Relaxed structures from a DFT study of GeH4 adsorbed on Ir(111), with a quarter layer of O in fcc hollows (2×2)

They can include metastable forms and reference structures, such as a clean host or a free molecule. Learned potentials proposed many of the starting structures, and made any amorphous part.

A slab (GeH4Ir64O4), relaxed in r2SCAN+rVV10 with the first 32 atoms held:
73
Lattice="10.8437 0 0 -5.4218 9.3909 0 0 0 25" pbc="T T F"
Ir 0 1.565 5
Ir 2.711 1.565 5
Ir 5.422 1.565 5
Ir 8.133 1.565 5
Ir -1.355 3.913 5
Ir 1.355 3.913 5
Ir 4.066 3.913 5
Ir 6.777 3.913 5
Ir -2.711 6.261 5
Ir 0 6.261 5
Ir 2.711 6.261 5
Ir 5.422 6.261 5
Ir -4.066 8.608 5
Ir -1.355 8.608 5
Ir 1.355 8.608 5
Ir 4.066 8.608 5
Ir 1.355 0.783 7.213
Ir 4.066 0.783 7.213
Ir 6.777 0.783 7.213
Ir 9.488 0.783 7.213
Ir 0 3.13 7.213
Ir 2.711 3.13 7.213
Ir 5.422 3.13 7.213
Ir 8.133 3.13 7.213
Ir -1.355 5.478 7.213
Ir 1.355 5.478 7.213
Ir 4.066 5.478 7.213
Ir 6.777 5.478 7.213
Ir -2.711 7.826 7.213
Ir 0 7.826 7.213
Ir 2.711 7.826 7.213
Ir 5.422 7.826 7.213
Ir 0.009 0.002 9.379
Ir 8.135 0.002 9.382
Ir 1.353 2.349 9.397
Ir 4.071 2.349 9.38
Ir -1.351 2.356 9.396
Ir 6.789 2.351 9.412
Ir -2.7 4.689 9.392
Ir -0.008 4.687 9.396
Ir 2.712 4.69 9.383
Ir 5.427 4.69 9.381
Ir -4.056 7.043 9.383
Ir -1.351 7.036 9.397
Ir 1.357 7.043 9.384
Ir 4.072 7.042 9.395
Ir -2.71 9.389 9.379
Ir 0.009 9.388 9.377
Ir 8.074 1.548 11.639
Ir 0.059 1.583 11.625
Ir 2.662 1.594 11.632
Ir 5.447 1.58 11.62
Ir 1.366 3.847 11.621
Ir 4.065 3.912 11.558
Ir 6.726 3.864 11.641
Ir -2.658 6.309 11.629
Ir -0.053 6.304 11.62
Ir 2.786 6.304 11.63
Ir 5.367 6.299 11.631
Ir 4.074 8.544 11.63
Ir -4.061 8.61 11.555
Ir -1.351 8.553 11.629
Ir 1.358 8.606 11.561
Ir -1.324 3.93 11.716
H 8.192 3.167 12.627
O 1.384 5.497 12.823
O 6.767 5.517 12.85
O 9.514 0.75 12.857
O 4.057 0.774 12.856
Ge -1.029 4.1 14.193
H 0.274 3.424 14.619
H -1.005 5.567 14.62
H 8.645 3.402 14.892

A slab (GeH4Ir64O4), relaxed in r2SCAN+rVV10 with the first 32 atoms held:
73
Lattice="10.8437 0 0 -5.4218 9.3909 0 0 0 25" pbc="T T F"
Ir 0 1.565 5
Ir 2.711 1.565 5
Ir 5.422 1.565 5
Ir 8.133 1.565 5
Ir -1.355 3.913 5
Ir 1.355 3.913 5
Ir 4.066 3.913 5
Ir 6.777 3.913 5
Ir -2.711 6.261 5
Ir 0 6.261 5
Ir 2.711 6.261 5
Ir 5.422 6.261 5
Ir -4.066 8.608 5
Ir -1.355 8.608 5
Ir 1.355 8.608 5
Ir 4.066 8.608 5
Ir 1.355 0.783 7.213
Ir 4.066 0.783 7.213
Ir 6.777 0.783 7.213
Ir 9.488 0.783 7.213
Ir 0 3.13 7.213
Ir 2.711 3.13 7.213
Ir 5.422 3.13 7.213
Ir 8.133 3.13 7.213
Ir -1.355 5.478 7.213
Ir 1.355 5.478 7.213
Ir 4.066 5.478 7.213
Ir 6.777 5.478 7.213
Ir -2.711 7.826 7.213
Ir 0 7.826 7.213
Ir 2.711 7.826 7.213
Ir 5.422 7.826 7.213
Ir 2.709 0.001 9.382
Ir 5.426 0.002 9.378
Ir 1.364 2.348 9.397
Ir -1.355 2.35 9.379
Ir 4.069 2.356 9.397
Ir 6.772 2.351 9.409
Ir 0.005 4.689 9.386
Ir 2.724 4.688 9.389
Ir 5.416 4.689 9.396
Ir 8.133 4.69 9.378
Ir -4.068 7.044 9.381
Ir -1.353 7.042 9.395
Ir 1.363 7.042 9.386
Ir 4.07 7.036 9.396
Ir -5.415 9.387 9.376
Ir 2.709 9.389 9.379
Ir 5.482 1.549 11.64
Ir 0.044 1.593 11.629
Ir 2.647 1.586 11.626
Ir 8.107 1.58 11.622
Ir 1.342 3.842 11.624
Ir -1.355 3.914 11.557
Ir 6.822 3.869 11.639
Ir -2.657 6.298 11.631
Ir -0.075 6.304 11.629
Ir 2.764 6.308 11.624
Ir 5.372 6.306 11.626
Ir -1.361 8.542 11.631
Ir -4.069 8.61 11.557
Ir 1.355 8.608 11.557
Ir 4.064 8.556 11.628
Ir 4.034 3.932 11.718
H 5.361 3.162 12.63
O 1.325 5.495 12.821
O 4.037 0.751 12.853
O 9.499 0.776 12.86
O 6.789 5.519 12.853
Ge 3.735 4.116 14.192
H 2.457 3.397 14.622
H 3.661 5.583 14.613
H 4.93 3.462 14.893

A slab (GeH4Ir64O4), relaxed in r2SCAN+rVV10 with the first 32 atoms held:
73
Lattice="10.8437 0 0 -5.4218 9.3909 0 0 0 25" pbc="T T F"
Ir 0 1.565 5
Ir 2.711 1.565 5
Ir 5.422 1.565 5
Ir 8.133 1.565 5
Ir -1.355 3.913 5
Ir 1.355 3.913 5
Ir 4.066 3.913 5
Ir 6.777 3.913 5
Ir -2.711 6.261 5
Ir 0 6.261 5
Ir 2.711 6.261 5
Ir 5.422 6.261 5
Ir -4.066 8.608 5
Ir -1.355 8.608 5
Ir 1.355 8.608 5
Ir 4.066 8.608 5
Ir 1.355 0.783 7.213
Ir 4.066 0.783 7.213
Ir 6.777 0.783 7.213
Ir 9.488 0.783 7.213
Ir 0 3.13 7.213
Ir 2.711 3.13 7.213
Ir 5.422 3.13 7.213
Ir 8.133 3.13 7.213
Ir -1.355 5.478 7.213
Ir 1.355 5.478 7.213
Ir 4.066 5.478 7.213
Ir 6.777 5.478 7.213
Ir -2.711 7.826 7.213
Ir 0 7.826 7.213
Ir 2.711 7.826 7.213
Ir 5.422 7.826 7.213
Ir 0.005 0.002 9.378
Ir 8.131 0.001 9.382
Ir 6.786 2.348 9.397
Ir -1.352 2.356 9.397
Ir 1.351 2.35 9.409
Ir 4.067 2.35 9.379
Ir -2.697 4.688 9.389
Ir -0.005 4.689 9.397
Ir 2.712 4.69 9.378
Ir 5.427 4.689 9.386
Ir -4.058 7.041 9.386
Ir -1.351 7.036 9.396
Ir 1.354 7.044 9.382
Ir 4.07 7.041 9.395
Ir -2.712 9.389 9.379
Ir 0.007 9.387 9.376
Ir 0.061 1.548 11.64
Ir 2.686 1.58 11.622
Ir 5.467 1.593 11.628
Ir 8.069 1.585 11.626
Ir 6.764 3.842 11.624
Ir 1.401 3.868 11.64
Ir 4.067 3.913 11.557
Ir -2.657 6.307 11.623
Ir -0.049 6.306 11.626
Ir 2.766 6.298 11.63
Ir 5.348 6.303 11.628
Ir 4.062 8.542 11.63
Ir -4.066 8.607 11.557
Ir -1.356 8.555 11.628
Ir 1.354 8.609 11.557
Ir -1.387 3.931 11.717
H -0.059 3.162 12.631
O 6.748 5.494 12.821
O 4.078 0.776 12.859
O 9.46 0.751 12.853
O 1.369 5.518 12.853
Ge -1.688 4.114 14.193
H 7.872 3.405 14.623
H -1.751 5.581 14.615
H -0.499 3.45 14.893

A slab (GeH4Ir64O4), relaxed in r2SCAN+rVV10 with the first 32 atoms held:
73
Lattice="10.8437 0 0 -5.4218 9.3909 0 0 0 25" pbc="T T F"
Ir 0 1.565 5
Ir 2.711 1.565 5
Ir 5.422 1.565 5
Ir 8.133 1.565 5
Ir -1.355 3.913 5
Ir 1.355 3.913 5
Ir 4.066 3.913 5
Ir 6.777 3.913 5
Ir -2.711 6.261 5
Ir 0 6.261 5
Ir 2.711 6.261 5
Ir 5.422 6.261 5
Ir -4.066 8.608 5
Ir -1.355 8.608 5
Ir 1.355 8.608 5
Ir 4.066 8.608 5
Ir 1.355 0.783 7.213
Ir 4.066 0.783 7.213
Ir 6.777 0.783 7.213
Ir 9.488 0.783 7.213
Ir 0 3.13 7.213
Ir 2.711 3.13 7.213
Ir 5.422 3.13 7.213
Ir 8.133 3.13 7.213
Ir -1.355 5.478 7.213
Ir 1.355 5.478 7.213
Ir 4.066 5.478 7.213
Ir 6.777 5.478 7.213
Ir -2.711 7.826 7.213
Ir 0 7.826 7.213
Ir 2.711 7.826 7.213
Ir 5.422 7.826 7.213
Ir 1.357 2.349 9.386
Ir 6.78 2.345 9.399
Ir -1.357 2.355 9.378
Ir 4.074 2.35 9.374
Ir -2.696 4.696 9.378
Ir 0.002 4.699 9.396
Ir 2.714 4.7 9.374
Ir 5.422 4.694 9.374
Ir -4.058 7.042 9.377
Ir -1.338 7.04 9.444
Ir 1.355 7.046 9.426
Ir 4.062 7.046 9.398
Ir -2.707 9.385 9.371
Ir 0.012 9.382 9.39
Ir 2.704 9.387 9.394
Ir 5.419 9.39 9.375
Ir 4.066 3.922 11.548
Ir 0.059 1.607 11.619
Ir 2.655 1.602 11.618
Ir 5.46 1.631 11.626
Ir 8.082 1.631 11.617
Ir 1.37 3.816 11.607
Ir -1.36 3.91 11.588
Ir 6.767 3.877 11.628
Ir -2.75 6.322 11.623
Ir 2.801 6.293 11.627
Ir 5.375 6.292 11.629
Ir -4.082 8.625 11.554
Ir -1.421 8.62 11.6
Ir 4.073 8.553 11.623
Ir -0.072 6.308 11.805
Ir 1.364 8.651 11.752
O 9.508 0.8 12.829
H -1.166 5.264 12.751
O 1.474 5.373 12.832
O 4.044 0.86 12.864
O 6.733 5.472 12.886
H 1.752 9.122 13.242
Ge 0.339 7.719 13.782
H -0.694 8.521 14.567
H 1.286 6.994 14.739

A slab (GeH4Ir64O4), relaxed in r2SCAN+rVV10 with the first 32 atoms held:
73
Lattice="10.8437 0 0 -5.4218 9.3909 0 0 0 25" pbc="T T F"
Ir 0 1.565 5
Ir 2.711 1.565 5
Ir 5.422 1.565 5
Ir 8.133 1.565 5
Ir -1.355 3.913 5
Ir 1.355 3.913 5
Ir 4.066 3.913 5
Ir 6.777 3.913 5
Ir -2.711 6.261 5
Ir 0 6.261 5
Ir 2.711 6.261 5
Ir 5.422 6.261 5
Ir -4.066 8.608 5
Ir -1.355 8.608 5
Ir 1.355 8.608 5
Ir 4.066 8.608 5
Ir 1.355 0.783 7.213
Ir 4.066 0.783 7.213
Ir 6.777 0.783 7.213
Ir 9.488 0.783 7.213
Ir 0 3.13 7.213
Ir 2.711 3.13 7.213
Ir 5.422 3.13 7.213
Ir 8.133 3.13 7.213
Ir -1.355 5.478 7.213
Ir 1.355 5.478 7.213
Ir 4.066 5.478 7.213
Ir 6.777 5.478 7.213
Ir -2.711 7.826 7.213
Ir 0 7.826 7.213
Ir 2.711 7.826 7.213
Ir 5.422 7.826 7.213
Ir -1.347 2.346 9.386
Ir 1.36 2.34 9.397
Ir 4.065 2.349 9.382
Ir 6.781 2.346 9.396
Ir -2.706 4.698 9.378
Ir -0.002 4.693 9.379
Ir 2.718 4.691 9.376
Ir 5.42 4.696 9.382
Ir -1.36 7.046 9.409
Ir 1.357 7.046 9.379
Ir 4.075 7.043 9.396
Ir -4.063 7.051 9.397
Ir -5.408 9.383 9.39
Ir -2.716 9.384 9.397
Ir 0.001 9.386 9.378
Ir 2.717 9.385 9.386
Ir 0.055 1.612 11.624
Ir 2.662 1.611 11.626
Ir 5.476 1.602 11.63
Ir 8.059 1.608 11.629
Ir 6.772 3.847 11.63
Ir -1.355 3.912 11.557
Ir 1.354 3.86 11.628
Ir 4.065 3.914 11.557
Ir -2.65 6.244 11.64
Ir -0.025 6.275 11.621
Ir 2.756 6.288 11.628
Ir 5.358 6.281 11.626
Ir 4.053 8.537 11.624
Ir -1.31 8.564 11.64
Ir 1.356 8.609 11.557
Ir -4.097 8.627 11.717
H -2.768 7.858 12.63
O 9.459 0.799 12.821
O 4.08 0.823 12.853
O 6.749 5.446 12.853
O 1.367 5.471 12.859
Ge -4.4 8.805 14.193
H 0.963 0.881 14.618
H 5.159 8.099 14.622
H -3.212 8.136 14.892

A slab (GeH4Ir64O4), relaxed in r2SCAN+rVV10 with the first 32 atoms held:
73
Lattice="10.8437 0 0 -5.4218 9.3909 0 0 0 25" pbc="T T F"
Ir 0 1.565 5
Ir 2.711 1.565 5
Ir 5.422 1.565 5
Ir 8.133 1.565 5
Ir -1.355 3.913 5
Ir 1.355 3.913 5
Ir 4.066 3.913 5
Ir 6.777 3.913 5
Ir -2.711 6.261 5
Ir 0 6.261 5
Ir 2.711 6.261 5
Ir 5.422 6.261 5
Ir -4.066 8.608 5
Ir -1.355 8.608 5
Ir 1.355 8.608 5
Ir 4.066 8.608 5
Ir 1.355 0.783 7.213
Ir 4.066 0.783 7.213
Ir 6.777 0.783 7.213
Ir 9.488 0.783 7.213
Ir 0 3.13 7.213
Ir 2.711 3.13 7.213
Ir 5.422 3.13 7.213
Ir 8.133 3.13 7.213
Ir -1.355 5.478 7.213
Ir 1.355 5.478 7.213
Ir 4.066 5.478 7.213
Ir 6.777 5.478 7.213
Ir -2.711 7.826 7.213
Ir 0 7.826 7.213
Ir 2.711 7.826 7.213
Ir 5.422 7.826 7.213
Ir -1.352 2.349 9.383
Ir 1.358 2.346 9.395
Ir 4.07 2.349 9.383
Ir 6.78 2.346 9.398
Ir -2.704 4.691 9.38
Ir 0 4.691 9.383
Ir 2.718 4.691 9.379
Ir 5.422 4.691 9.384
Ir -4.063 7.044 9.384
Ir -1.353 7.041 9.397
Ir 1.359 7.045 9.384
Ir 4.069 7.041 9.397
Ir -5.415 9.386 9.379
Ir -2.711 9.386 9.383
Ir 0.007 9.386 9.38
Ir 2.711 9.387 9.384
Ir 0.058 1.598 11.628
Ir 2.647 1.602 11.629
Ir 5.481 1.6 11.634
Ir 8.068 1.602 11.635
Ir 1.353 3.845 11.627
Ir 6.776 3.843 11.634
Ir -1.355 3.912 11.561
Ir 4.066 3.912 11.562
Ir -2.652 6.296 11.634
Ir -0.065 6.298 11.635
Ir 2.77 6.295 11.633
Ir 5.356 6.298 11.636
Ir -1.357 8.54 11.633
Ir 4.065 8.54 11.633
Ir -4.066 8.608 11.561
Ir 1.356 8.607 11.56
O 4.064 0.783 12.828
O 9.487 0.783 12.828
O 1.353 5.478 12.827
O 6.775 5.479 12.826
H 1.419 0.912 14.748
H 2.66 3.064 14.744
H 0.176 3.062 14.759
Ge 1.422 2.345 15.266
H 1.431 2.342 16.789

A slab (GeH4Ir64O4), relaxed in r2SCAN+rVV10 with the first 32 atoms held:
73
Lattice="10.8437 0 0 -5.4218 9.3909 0 0 0 25" pbc="T T F"
Ir 0 1.565 5
Ir 2.711 1.565 5
Ir 5.422 1.565 5
Ir 8.133 1.565 5
Ir -1.355 3.913 5
Ir 1.355 3.913 5
Ir 4.066 3.913 5
Ir 6.777 3.913 5
Ir -2.711 6.261 5
Ir 0 6.261 5
Ir 2.711 6.261 5
Ir 5.422 6.261 5
Ir -4.066 8.608 5
Ir -1.355 8.608 5
Ir 1.355 8.608 5
Ir 4.066 8.608 5
Ir 1.355 0.783 7.213
Ir 4.066 0.783 7.213
Ir 6.777 0.783 7.213
Ir 9.488 0.783 7.213
Ir 0 3.13 7.213
Ir 2.711 3.13 7.213
Ir 5.422 3.13 7.213
Ir 8.133 3.13 7.213
Ir -1.355 5.478 7.213
Ir 1.355 5.478 7.213
Ir 4.066 5.478 7.213
Ir 6.777 5.478 7.213
Ir -2.711 7.826 7.213
Ir 0 7.826 7.213
Ir 2.711 7.826 7.213
Ir 5.422 7.826 7.213
Ir 1.36 2.344 9.396
Ir 4.074 2.346 9.381
Ir 6.78 2.336 9.411
Ir 9.488 2.345 9.382
Ir -2.703 4.689 9.377
Ir 0.001 4.694 9.384
Ir 2.717 4.697 9.383
Ir 5.423 4.691 9.38
Ir -4.064 7.044 9.379
Ir -1.347 7.043 9.397
Ir 4.064 7.045 9.397
Ir 1.358 7.055 9.396
Ir -2.705 9.382 9.384
Ir 0.01 9.385 9.392
Ir 2.706 9.383 9.396
Ir 5.425 9.382 9.379
Ir 0.06 1.591 11.63
Ir 2.65 1.594 11.631
Ir 5.44 1.635 11.643
Ir 8.117 1.625 11.639
Ir 1.356 3.828 11.63
Ir -1.352 3.912 11.561
Ir 4.067 3.914 11.558
Ir 6.777 3.883 11.62
Ir -2.661 6.285 11.629
Ir -0.064 6.284 11.62
Ir 2.773 6.284 11.621
Ir 5.372 6.289 11.632
Ir -1.37 8.539 11.629
Ir 4.08 8.548 11.625
Ir -4.065 8.603 11.555
Ir 1.358 8.573 11.715
H 6.772 0.712 12.627
O 4.027 0.773 12.849
O 1.353 5.444 12.824
O 9.529 0.777 12.857
O 6.78 5.49 12.855
Ge 1.363 8.234 14.193
H 2.596 7.438 14.617
H 0.1 7.489 14.623
H 6.816 0.207 14.889

A slab (GeH4Ir64O4), relaxed in r2SCAN+rVV10 with the first 32 atoms held:
73
Lattice="10.8437 0 0 -5.4218 9.3909 0 0 0 25" pbc="T T F"
Ir 0 1.565 5
Ir 2.711 1.565 5
Ir 5.422 1.565 5
Ir 8.133 1.565 5
Ir -1.355 3.913 5
Ir 1.355 3.913 5
Ir 4.066 3.913 5
Ir 6.777 3.913 5
Ir -2.711 6.261 5
Ir 0 6.261 5
Ir 2.711 6.261 5
Ir 5.422 6.261 5
Ir -4.066 8.608 5
Ir -1.355 8.608 5
Ir 1.355 8.608 5
Ir 4.066 8.608 5
Ir 1.355 0.783 7.213
Ir 4.066 0.783 7.213
Ir 6.777 0.783 7.213
Ir 9.488 0.783 7.213
Ir 0 3.13 7.213
Ir 2.711 3.13 7.213
Ir 5.422 3.13 7.213
Ir 8.133 3.13 7.213
Ir -1.355 5.478 7.213
Ir 1.355 5.478 7.213
Ir 4.066 5.478 7.213
Ir 6.777 5.478 7.213
Ir -2.711 7.826 7.213
Ir 0 7.826 7.213
Ir 2.711 7.826 7.213
Ir 5.422 7.826 7.213
Ir 1.36 2.343 9.395
Ir 4.074 2.346 9.382
Ir 6.78 2.336 9.411
Ir 9.488 2.345 9.382
Ir -2.703 4.689 9.377
Ir 0.001 4.694 9.384
Ir 2.717 4.697 9.383
Ir 5.423 4.691 9.38
Ir -4.064 7.044 9.379
Ir -1.347 7.043 9.397
Ir 4.064 7.045 9.396
Ir 1.358 7.055 9.395
Ir -2.705 9.382 9.384
Ir 0.011 9.385 9.392
Ir 2.706 9.383 9.396
Ir 5.425 9.382 9.379
Ir 0.06 1.591 11.63
Ir 2.65 1.594 11.631
Ir 5.44 1.636 11.642
Ir 8.117 1.626 11.639
Ir 1.356 3.827 11.629
Ir -1.352 3.912 11.56
Ir 4.067 3.914 11.558
Ir 6.777 3.884 11.62
Ir -2.66 6.285 11.629
Ir -0.063 6.285 11.62
Ir 2.773 6.284 11.621
Ir 5.372 6.289 11.632
Ir -1.37 8.539 11.629
Ir 4.08 8.549 11.625
Ir -4.065 8.603 11.555
Ir 1.358 8.573 11.717
H 6.772 0.713 12.628
O 4.028 0.773 12.849
O 1.353 5.443 12.823
O 9.529 0.777 12.856
O 6.78 5.492 12.856
Ge 1.368 8.236 14.196
H 2.6 7.438 14.62
H 0.106 7.492 14.631
H 6.825 0.207 14.895

A slab (GeH4Ir64O4), relaxed in rev-vdW-DF2 with the first 32 atoms held:
73
Lattice="10.9141 0 0 -5.4571 9.4519 0 0 0 25.1625" pbc="T T F"
Ir 0 1.575 5.032
Ir 2.729 1.575 5.032
Ir 5.457 1.575 5.032
Ir 8.186 1.575 5.032
Ir -1.364 3.938 5.032
Ir 1.364 3.938 5.032
Ir 4.092 3.938 5.032
Ir 6.821 3.938 5.032
Ir -2.729 6.302 5.032
Ir 0 6.302 5.032
Ir 2.729 6.302 5.032
Ir 5.457 6.302 5.032
Ir -4.092 8.664 5.032
Ir -1.364 8.664 5.032
Ir 1.364 8.664 5.032
Ir 4.092 8.664 5.032
Ir 1.364 0.788 7.26
Ir 4.092 0.788 7.26
Ir 6.821 0.788 7.26
Ir 9.55 0.788 7.26
Ir 0 3.15 7.26
Ir 2.729 3.15 7.26
Ir 5.457 3.15 7.26
Ir 8.186 3.15 7.26
Ir -1.364 5.514 7.26
Ir 1.364 5.514 7.26
Ir 4.092 5.514 7.26
Ir 6.821 5.514 7.26
Ir -2.729 7.877 7.26
Ir 0 7.877 7.26
Ir 2.729 7.877 7.26
Ir 5.457 7.877 7.26
Ir -1.361 2.364 9.446
Ir 4.096 2.364 9.446
Ir -2.722 4.722 9.442
Ir 0.001 4.723 9.445
Ir 2.735 4.722 9.441
Ir 5.458 4.722 9.445
Ir -4.089 7.09 9.445
Ir 1.367 7.09 9.444
Ir -5.451 9.448 9.441
Ir -2.727 9.449 9.446
Ir 0.006 9.448 9.442
Ir 2.729 9.449 9.445
Ir 1.367 2.361 9.464
Ir 6.824 2.361 9.464
Ir -1.361 7.087 9.464
Ir 4.096 7.087 9.462
Ir -1.363 3.938 11.635
Ir 4.094 3.938 11.636
Ir -4.092 8.663 11.636
Ir 1.366 8.663 11.636
Ir 0.054 1.607 11.706
Ir 2.669 1.609 11.709
Ir 5.513 1.608 11.707
Ir 8.127 1.609 11.709
Ir 1.364 3.875 11.706
Ir 6.821 3.875 11.706
Ir -2.674 6.333 11.706
Ir -0.058 6.335 11.709
Ir 2.782 6.333 11.7
Ir 5.4 6.335 11.703
Ir -1.365 8.6 11.707
Ir 4.093 8.602 11.7
O 4.092 0.788 12.921
O 9.549 0.787 12.923
O 1.364 5.514 12.922
O 6.821 5.514 12.923
H 4.069 5.609 14.932
H 2.806 7.774 14.926
H 5.312 7.785 14.948
Ge 4.058 7.055 15.456
H 4.044 7.052 16.991

A slab (GeH4Ir64O4), relaxed in vdW-DF2 with the first 32 atoms held:
73
Lattice="11.2731 0 0 -5.6365 9.7628 0 0 0 25.99" pbc="T T F"
Ir 0 1.627 5.198
Ir 2.818 1.627 5.198
Ir 5.637 1.627 5.198
Ir 8.455 1.627 5.198
Ir -1.409 4.068 5.198
Ir 1.409 4.068 5.198
Ir 4.227 4.068 5.198
Ir 7.045 4.068 5.198
Ir -2.818 6.509 5.198
Ir 0 6.509 5.198
Ir 2.818 6.509 5.198
Ir 5.637 6.509 5.198
Ir -4.227 8.949 5.198
Ir -1.409 8.949 5.198
Ir 1.409 8.949 5.198
Ir 4.227 8.949 5.198
Ir 1.409 0.814 7.499
Ir 4.227 0.814 7.499
Ir 7.045 0.814 7.499
Ir 9.864 0.814 7.499
Ir 0 3.254 7.499
Ir 2.818 3.254 7.499
Ir 5.637 3.254 7.499
Ir 8.455 3.254 7.499
Ir -1.409 5.695 7.499
Ir 1.409 5.695 7.499
Ir 4.227 5.695 7.499
Ir 7.045 5.695 7.499
Ir -2.818 8.136 7.499
Ir 0 8.136 7.499
Ir 2.818 8.136 7.499
Ir 5.637 8.136 7.499
Ir -1.407 2.442 9.747
Ir 4.229 2.441 9.747
Ir -2.811 4.877 9.741
Ir 0 4.879 9.747
Ir 2.826 4.877 9.74
Ir 5.637 4.879 9.745
Ir -4.225 7.323 9.745
Ir 1.411 7.323 9.746
Ir -5.629 9.759 9.74
Ir -2.818 9.761 9.747
Ir 0.007 9.759 9.742
Ir 2.818 9.761 9.746
Ir 1.409 2.441 9.77
Ir 7.046 2.441 9.77
Ir -1.409 7.322 9.77
Ir 4.227 7.322 9.765
Ir -1.407 4.067 12.006
Ir 4.229 4.067 12.006
Ir -4.226 8.948 12.006
Ir 1.412 8.948 12.006
Ir 0.093 1.682 12.112
Ir 2.715 1.687 12.114
Ir 5.731 1.683 12.112
Ir 8.353 1.687 12.114
Ir 1.408 3.96 12.112
Ir 7.045 3.96 12.112
Ir -2.725 6.563 12.112
Ir -0.102 6.568 12.114
Ir 2.912 6.563 12.105
Ir 5.535 6.567 12.107
Ir -1.41 8.84 12.112
Ir 4.227 8.842 12.104
O 4.225 0.815 13.24
O 9.861 0.813 13.242
O 1.409 5.698 13.242
O 7.041 5.698 13.243
H 2.905 8.14 15.526
H 4.14 5.954 15.565
H 5.416 8.116 15.559
Ge 4.147 7.409 16.071
H 4.127 7.425 17.61

A slab (GeH4Ir64O4), relaxed in rev-vdW-DF2 with the first 32 atoms held:
73
Lattice="10.9141 0 0 -5.4571 9.4519 0 0 0 25.1625" pbc="T T F"
Ir 0 1.575 5.032
Ir 2.729 1.575 5.032
Ir 5.457 1.575 5.032
Ir 8.186 1.575 5.032
Ir -1.364 3.938 5.032
Ir 1.364 3.938 5.032
Ir 4.092 3.938 5.032
Ir 6.821 3.938 5.032
Ir -2.729 6.302 5.032
Ir 0 6.302 5.032
Ir 2.729 6.302 5.032
Ir 5.457 6.302 5.032
Ir -4.092 8.664 5.032
Ir -1.364 8.664 5.032
Ir 1.364 8.664 5.032
Ir 4.092 8.664 5.032
Ir 1.364 0.788 7.26
Ir 4.092 0.788 7.26
Ir 6.821 0.788 7.26
Ir 9.55 0.788 7.26
Ir 0 3.15 7.26
Ir 2.729 3.15 7.26
Ir 5.457 3.15 7.26
Ir 8.186 3.15 7.26
Ir -1.364 5.514 7.26
Ir 1.364 5.514 7.26
Ir 4.092 5.514 7.26
Ir 6.821 5.514 7.26
Ir -2.729 7.877 7.26
Ir 0 7.877 7.26
Ir 2.729 7.877 7.26
Ir 5.457 7.877 7.26
Ir 4.099 2.362 9.442
Ir 2.73 4.725 9.441
Ir 5.461 4.721 9.441
Ir -5.444 9.445 9.447
Ir -1.363 2.366 9.456
Ir 1.364 2.365 9.464
Ir 6.83 2.358 9.46
Ir -2.722 4.723 9.459
Ir -0.011 4.728 9.455
Ir -4.083 7.083 9.456
Ir -1.37 7.092 9.507
Ir 1.356 7.098 9.455
Ir 4.091 7.088 9.464
Ir -2.719 9.447 9.456
Ir 0.006 9.447 9.459
Ir 2.727 9.45 9.456
Ir 4.094 3.938 11.623
Ir -4.096 8.666 11.635
Ir 0.066 1.594 11.701
Ir 2.675 1.615 11.705
Ir 5.511 1.617 11.694
Ir 8.132 1.607 11.694
Ir -1.358 3.921 11.697
Ir 1.371 3.882 11.705
Ir 6.812 3.871 11.694
Ir 0.014 6.293 11.671
Ir 2.78 6.324 11.705
Ir 5.396 6.328 11.705
Ir 4.109 8.598 11.701
Ir 1.383 8.668 11.697
Ir -2.677 6.305 11.795
Ir -1.341 8.618 11.796
O 9.554 0.785 12.924
O 4.104 0.889 12.952
O 1.405 5.491 12.966
O 6.739 5.453 12.952
H -1.373 3.903 13.298
H 1.389 8.689 13.298
Ge -1.903 7.4 13.859
H -3.022 8.046 14.714
H -0.816 6.774 14.759

A slab (GeH4Ir64O4), relaxed in vdW-DF2 with the first 32 atoms held:
73
Lattice="11.2731 0 0 -5.6365 9.7628 0 0 0 25.99" pbc="T T F"
Ir 0 1.627 5.198
Ir 2.818 1.627 5.198
Ir 5.637 1.627 5.198
Ir 8.455 1.627 5.198
Ir -1.409 4.068 5.198
Ir 1.409 4.068 5.198
Ir 4.227 4.068 5.198
Ir 7.045 4.068 5.198
Ir -2.818 6.509 5.198
Ir 0 6.509 5.198
Ir 2.818 6.509 5.198
Ir 5.637 6.509 5.198
Ir -4.227 8.949 5.198
Ir -1.409 8.949 5.198
Ir 1.409 8.949 5.198
Ir 4.227 8.949 5.198
Ir 1.409 0.814 7.499
Ir 4.227 0.814 7.499
Ir 7.045 0.814 7.499
Ir 9.864 0.814 7.499
Ir 0 3.254 7.499
Ir 2.818 3.254 7.499
Ir 5.637 3.254 7.499
Ir 8.455 3.254 7.499
Ir -1.409 5.695 7.499
Ir 1.409 5.695 7.499
Ir 4.227 5.695 7.499
Ir 7.045 5.695 7.499
Ir -2.818 8.136 7.499
Ir 0 8.136 7.499
Ir 2.818 8.136 7.499
Ir 5.637 8.136 7.499
Ir 4.233 2.437 9.739
Ir 2.821 4.88 9.737
Ir 5.643 4.879 9.739
Ir -5.622 9.754 9.748
Ir 8.45 -0.001 9.761
Ir -1.411 2.445 9.762
Ir 1.403 2.444 9.767
Ir 7.053 2.437 9.762
Ir -2.809 4.886 9.77
Ir -0.017 4.887 9.756
Ir -4.214 7.315 9.757
Ir -1.416 7.326 9.816
Ir 1.395 7.334 9.755
Ir 4.222 7.326 9.767
Ir -2.805 9.755 9.757
Ir 0.001 9.753 9.77
Ir 4.232 4.065 11.988
Ir -4.223 8.946 11.994
Ir 0.124 1.674 12.101
Ir 2.737 1.689 12.106
Ir 5.722 1.687 12.096
Ir 8.352 1.687 12.089
Ir -1.397 4.043 12.096
Ir 1.422 3.969 12.111
Ir 7.036 3.964 12.096
Ir -0.007 6.513 12.052
Ir 2.911 6.547 12.111
Ir 5.543 6.548 12.106
Ir 4.249 8.819 12.101
Ir 1.437 8.951 12.096
Ir -2.705 6.52 12.243
Ir -1.363 8.846 12.243
O 9.877 0.806 13.211
O 4.239 0.916 13.292
O 6.963 5.634 13.292
O 1.456 5.668 13.3
H -1.411 4.014 13.707
H 1.454 8.977 13.707
Ge -2.007 7.667 14.374
H -3.133 8.317 15.223
H -0.928 7.045 15.295
